Relaxed crystal structures

Sr7Bi23O40 (C2/m), relaxed in r2SCAN+rVV10:
{"group": "C2/m", "cell": {"a": 18.982, "b": 19.91, "c": 6.871, "beta": 97.42}, "sites": [["Sr", "2a", 0, 0, 0], ["Sr", "4g", 0, 0.4023, 0], ["Sr", "4h", 0, 0.0982, 0.5], ["Sr", "4h", 0, 0.2962, 0.5], ["Bi", "2d", 0, 0.5, 0.5], ["Bi", "4g", 0, 0.2026, 0], ["Bi", "4i", 0.1613, 0, 0.3868], ["Bi", "4i", 0.3323, 0, 0.1141], ["Bi", "8j", 0.1652, 0.3095, 0.8797], ["Bi", "8j", 0.1647, 0.3993, 0.3952], ["Bi", "8j", 0.1654, 0.1932, 0.3816], ["Bi", "8j", 0.1646, 0.1005, 0.904], ["O", "4i", 0.0529, 0, 0.3421], ["O", "4i", 0.1407, 0, -0.0224], ["O", "4i", 0.3294, 0, 0.4965], ["O", "4i", 0.441, 0, 0.1776], ["O", "8j", 0.0568, 0.3057, 0.8533], ["O", "8j", 0.0563, 0.4029, 0.375], ["O", "8j", 0.0564, 0.1924, 0.3278], ["O", "8j", 0.057, 0.1164, 0.8786], ["O", "8j", 0.1557, 0.2784, 0.5612], ["O", "8j", 0.1562, 0.4164, 0.0849], ["O", "8j", 0.1563, 0.0841, 0.5939], ["O", "8j", 0.173, 0.2274, 0.078]]}

La2Rh3Bi2 (I213), relaxed in r2SCAN+rVV10:
{"group": "I2_13", "cell": {"a": 8.785}, "sites": [["La", "8a", 0.0103, 0.0103, 0.0103], ["Rh", "12b", 0.2233, 0, 0.25], ["Bi", "8a", 0.2941, 0.2941, 0.2941]]}

La2Rh3Bi2 (Pmmn), relaxed in r2SCAN+rVV10:
{"group": "Pmmn", "origin": 2, "cell": {"a": 5.843, "b": 8.603, "c": 6.658}, "sites": [["La", "2a", 0.25, 0.25, 0.7527], ["La", "2b", 0.25, 0.75, 0.7959], ["Rh", "4c", 0, 0, 0], ["Rh", "2a", 0.25, 0.25, 0.1699], ["Bi", "4e", 0.25, 0.9664, 0.3445]]}

Ca3Au2Bi (P-3m1), relaxed in r2SCAN+rVV10:
{"group": "P-3m1", "cell": {"a": 5.147, "c": 13.456}, "sites": [["Ca", "2c", 0, 0, 0.2374], ["Ca", "2d", "1/3", "2/3", 0.0783], ["Ca", "2d", "1/3", "2/3", 0.5797], ["Au", "1a", 0, 0, 0], ["Au", "1b", 0, 0, 0.5], ["Au", "2d", "1/3", "2/3", 0.8588], ["Bi", "2d", "1/3", "2/3", 0.3296]]}

Pr3Bi2Te (C2/c), relaxed in r2SCAN+rVV10:
{"group": "C2/c", "cell": {"a": 7.933, "b": 13.742, "c": 7.936, "beta": 109.5}, "sites": [["Pr", "4c", 0.25, 0.25, 0], ["Pr", "8f", 0.2468, 0.0843, 0.5004], ["Bi", "4e", 0, 0.2506, 0.25], ["Bi", "4e", 0, 0.9165, 0.25], ["Te", "4e", 0, 0.5832, 0.25]]}

La3Bi2Te (C2/c), no spin, relaxed in r2SCAN+rVV10:
{"group": "C2/c", "cell": {"a": 8.043, "b": 13.947, "c": 8.053, "beta": 109.53}, "sites": [["La", "4c", 0.25, 0.25, 0], ["La", "8f", 0.2475, 0.0841, 0.5001], ["Bi", "4e", 0, 0.2506, 0.25], ["Bi", "4e", 0, 0.9165, 0.25], ["Te", "4e", 0, 0.5831, 0.25]]}

Ti4CrBi2 (I4/mcm), relaxed in r2SCAN+rVV10:
{"group": "I4/mcm", "cell": {"a": 10.464, "c": 5.077}, "sites": [["Ti", "16k", 0.0798, 0.1933, 0], ["Cr", "4a", 0, 0, 0.25], ["Bi", "8h", 0.1406, 0.6406, 0]]}

SrPd3Bi2 (C2/m), relaxed in r2SCAN+rVV10:
{"group": "C2/m", "cell": {"a": 17.023, "b": 4.77, "c": 6.717, "beta": 100.49}, "sites": [["Sr", "4i", 0.1182, 0, 0.1545], ["Pd", "4i", 0.0691, 0, 0.639], ["Pd", "4i", 0.2975, 0, 0.0995], ["Pd", "4i", 0.3663, 0, 0.5044], ["Bi", "4i", 0.2305, 0, 0.6967], ["Bi", "4i", 0.4807, 0, 0.2367]]}

Ca3Au2Bi (Pnma), relaxed in r2SCAN+rVV10:
{"group": "Pnma", "cell": {"a": 12.375, "b": 4.563, "c": 11.551}, "sites": [["Ca", "4c", 0.3804, 0.25, 0.4307], ["Ca", "4c", 0.0316, 0.25, 0.3602], ["Ca", "4c", 0.2283, 0.25, 0.6896], ["Au", "4c", 0.1201, 0.25, 0.1176], ["Au", "4c", 0.5035, 0.25, 0.6907], ["Bi", "4c", 0.3165, 0.25, 0.9688]]}
